Relaxed surfaces of ZrIrBe (Pmma)

Miller indices refer to the conventional cell with roughly a = 11.7 Å, b = 3.4 Å, c = 6.7 Å. A slab's termination, or an adsorbate's site, needn't be the most stable one. Unless it was free, the lattice is the bulk crystal's, which may come from another functional.

A (001) slab (12 Be, 12 Ir and 12 Zr atoms), relaxed in r2SCAN with the first 18 atoms held:
36
Lattice="3.3509 0 0 0 11.6432 0 0 0 28.1903" pbc="T T F"
Be 0 2.911 6.404
Be 0 8.732 7.201
Ir 1.675 1.506 7.31
Ir 1.675 4.316 7.31
Zr 0 6.302 8.268
Zr 0 11.162 8.268
Ir 1.675 8.732 8.599
Zr 0 2.911 9.02
Be 1.675 1.023 9.617
Be 1.675 4.798 9.617
Be 1.675 6.855 10.285
Be 1.675 10.61 10.285
Zr 0 8.732 10.92
Ir 1.675 2.911 11.261
Zr 0 0.533 11.607
Zr 0 5.289 11.607
Ir 1.675 7.298 12.773
Ir 1.675 10.167 12.773
Be 0 2.911 12.92
Be 0 8.732 13.647
Ir 1.675 1.471 13.772
Ir 1.675 4.35 13.772
Zr 0 6.36 14.919
Zr 0 11.104 14.919
Ir 1.675 8.732 15.312
Zr 0 2.911 15.634
Be 1.675 1.001 16.237
Be 1.675 4.821 16.237
Be 1.675 6.846 16.947
Be 1.675 10.619 16.947
Ir 1.675 2.911 17.773
Zr 0 8.732 17.75
Zr 0 0.65 18.304
Zr 0 5.171 18.304
Ir 1.675 7.163 19.155
Ir 1.675 10.302 19.155

A (001) slab with H added as an adsorbate (24 Be, 1 H, 24 Ir and 24 Zr atoms), relaxed in r2SCAN with the first 36 atoms held:
73
Lattice="6.7017 0 0 0 11.6432 0 0 0 28.1903" pbc="T T F"
Be 0 2.911 6.404
Be 3.351 2.911 6.404
Be 0 8.732 7.201
Be 3.351 8.732 7.201
Ir 1.675 1.506 7.31
Ir 5.026 1.506 7.31
Ir 1.675 4.316 7.31
Ir 5.026 4.316 7.31
Zr 0 6.302 8.268
Zr 3.351 6.302 8.268
Zr 0 11.162 8.268
Zr 3.351 11.162 8.268
Ir 1.675 8.732 8.599
Ir 5.026 8.732 8.599
Zr 0 2.911 9.02
Zr 3.351 2.911 9.02
Be 1.675 1.023 9.617
Be 5.026 1.023 9.617
Be 1.675 4.798 9.617
Be 5.026 4.798 9.617
Be 1.675 6.855 10.285
Be 5.026 6.855 10.285
Be 1.675 10.61 10.285
Be 5.026 10.61 10.285
Zr 0 8.732 10.92
Zr 3.351 8.732 10.92
Ir 1.675 2.911 11.261
Ir 5.026 2.911 11.261
Zr 0 0.533 11.607
Zr 3.351 0.533 11.607
Zr 0 5.289 11.607
Zr 3.351 5.289 11.607
Ir 1.675 7.298 12.773
Ir 5.026 7.298 12.773
Ir 1.675 10.167 12.773
Ir 5.026 10.167 12.773
Be 3.353 2.911 12.918
Be 6.699 2.911 12.918
Be 3.352 8.735 13.642
Be 6.701 8.735 13.642
Ir 1.675 1.472 13.774
Ir 5.026 1.46 13.771
Ir 1.675 4.356 13.764
Ir 5.026 4.354 13.771
Zr 0.001 6.369 14.912
Zr 3.35 6.369 14.912
Zr 3.352 11.099 14.92
Zr 6.701 11.099 14.92
Ir 1.675 8.728 15.301
Ir 5.026 8.731 15.301
Zr 3.354 2.914 15.625
Zr 6.699 2.914 15.625
Be 1.675 1.012 16.247
Be 5.026 0.997 16.238
Be 1.675 4.802 16.232
Be 5.026 4.824 16.225
Be 1.675 6.838 16.939
Be 5.026 6.848 16.934
Be 5.026 10.603 16.935
Be 1.675 10.621 16.951
Zr 3.352 8.73 17.72
Zr 6.701 8.73 17.72
Ir 5.026 2.924 17.757
Ir 1.675 2.95 17.835
Zr 3.358 0.621 18.308
Zr 6.695 0.621 18.308
Zr 0.004 5.163 18.294
Zr 3.347 5.163 18.294
Ir 1.675 7.165 19.141
Ir 5.026 7.162 19.135
Ir 5.026 10.289 19.147
H 1.675 1.885 19.201
Ir 1.675 10.262 19.154

A (001) slab with H added as an adsorbate (24 Be, 1 H, 24 Ir and 24 Zr atoms), relaxed in r2SCAN with the first 36 atoms held:
73
Lattice="6.7017 0 0 0 11.6432 0 0 0 28.1903" pbc="T T F"
Ir 1.675 7.172 6.535
Ir 5.026 7.172 6.535
Ir 1.675 10.293 6.535
Ir 5.026 10.293 6.535
Zr 0 0.642 7.387
Zr 3.351 0.642 7.387
Zr 0 5.18 7.387
Zr 3.351 5.18 7.387
Ir 1.675 2.911 7.916
Ir 5.026 2.911 7.916
Zr 0 8.732 7.952
Zr 3.351 8.732 7.952
Be 1.675 6.847 8.742
Be 5.026 6.847 8.742
Be 1.675 10.618 8.742
Be 5.026 10.618 8.742
Be 1.675 1.007 9.447
Be 5.026 1.007 9.447
Be 1.675 4.815 9.447
Be 5.026 4.815 9.447
Zr 0 2.911 10.063
Zr 3.351 2.911 10.063
Ir 1.675 8.732 10.404
Ir 5.026 8.732 10.404
Zr 0 6.354 10.75
Zr 3.351 6.354 10.75
Zr 0 11.111 10.75
Zr 3.351 11.111 10.75
Ir 1.675 1.476 11.916
Ir 5.026 1.476 11.916
Ir 1.675 4.345 11.916
Ir 5.026 4.345 11.916
Be 0 8.732 12.06
Be 3.351 8.732 12.06
Be 0 2.911 12.773
Be 3.351 2.911 12.773
Ir 1.675 7.297 12.925
Ir 5.026 7.297 12.928
Ir 1.675 10.172 12.932
Ir 5.026 10.172 12.927
Zr 0.001 0.532 14.082
Zr 3.35 0.532 14.082
Zr 3.352 5.295 14.073
Zr 6.701 5.295 14.073
Ir 1.675 2.906 14.411
Ir 5.026 2.908 14.397
Zr -0.001 8.735 14.77
Zr 3.351 8.735 14.77
Be 1.675 6.853 15.425
Be 5.026 6.856 15.439
Be 5.026 10.614 15.421
Be 1.675 10.612 15.45
Be 1.675 1.029 16.099
Be 5.026 1.026 16.075
Be 1.675 4.801 16.058
Be 5.026 4.798 16.066
Zr 3.356 2.924 16.659
Zr 6.696 2.924 16.659
Ir 1.675 8.713 17.095
Ir 5.026 8.755 17.091
Zr 0.003 6.287 17.435
Zr 3.348 6.287 17.435
Zr 3.366 11.162 17.44
Zr 6.686 11.162 17.44
Ir 1.675 4.274 18.346
Ir 5.026 1.507 18.369
Ir 5.026 4.313 18.37
Ir 1.675 1.526 18.483
Be 3.36 8.722 18.495
Be 6.693 8.722 18.495
H 1.675 11.531 18.873
Be 3.357 2.916 19.265
Be 6.696 2.916 19.265

A (001) slab with H added as an adsorbate (24 Be, 1 H, 24 Ir and 24 Zr atoms), relaxed in r2SCAN with the first 36 atoms held:
73
Lattice="6.7017 0 0 0 11.6432 0 0 0 28.1903" pbc="T T F"
Be 0 2.911 6.404
Be 3.351 2.911 6.404
Be 0 8.732 7.201
Be 3.351 8.732 7.201
Ir 1.675 1.506 7.31
Ir 5.026 1.506 7.31
Ir 1.675 4.316 7.31
Ir 5.026 4.316 7.31
Zr 0 6.302 8.268
Zr 3.351 6.302 8.268
Zr 0 11.162 8.268
Zr 3.351 11.162 8.268
Ir 1.675 8.732 8.599
Ir 5.026 8.732 8.599
Zr 0 2.911 9.02
Zr 3.351 2.911 9.02
Be 1.675 1.023 9.617
Be 5.026 1.023 9.617
Be 1.675 4.798 9.617
Be 5.026 4.798 9.617
Be 1.675 6.855 10.285
Be 5.026 6.855 10.285
Be 1.675 10.61 10.285
Be 5.026 10.61 10.285
Zr 0 8.732 10.92
Zr 3.351 8.732 10.92
Ir 1.675 2.911 11.261
Ir 5.026 2.911 11.261
Zr 0 0.533 11.607
Zr 3.351 0.533 11.607
Zr 0 5.289 11.607
Zr 3.351 5.289 11.607
Ir 1.675 7.298 12.773
Ir 5.026 7.298 12.773
Ir 1.675 10.167 12.773
Ir 5.026 10.167 12.773
Be 3.354 2.911 12.913
Be 6.699 2.911 12.913
Be 3.353 8.732 13.645
Be 6.7 8.732 13.645
Ir 1.675 1.466 13.76
Ir 5.026 1.461 13.767
Ir 1.675 4.355 13.76
Ir 5.026 4.361 13.767
Zr 0.001 6.367 14.919
Zr 3.35 6.367 14.919
Zr 0.001 11.097 14.919
Zr 3.35 11.097 14.919
Ir 1.675 8.732 15.308
Ir 5.026 8.732 15.308
Zr 3.361 2.911 15.61
Zr 6.692 2.911 15.61
Be 1.675 1.037 16.244
Be 5.026 0.993 16.239
Be 1.675 4.785 16.244
Be 5.026 4.828 16.239
Be 5.026 6.852 16.941
Be 5.026 10.612 16.941
Be 1.675 6.827 16.957
Be 1.675 10.638 16.957
Zr 0 8.732 17.732
Zr 3.351 8.732 17.732
Ir 1.675 2.911 17.835
Ir 5.026 2.911 17.752
Zr 3.355 0.665 18.323
Zr 6.698 0.665 18.323
Zr 3.355 5.156 18.323
Zr 6.698 5.156 18.323
Ir 5.026 7.157 19.141
Ir 5.026 10.308 19.141
Ir 1.675 7.168 19.152
Ir 1.675 10.297 19.152
H 1.675 2.911 19.515
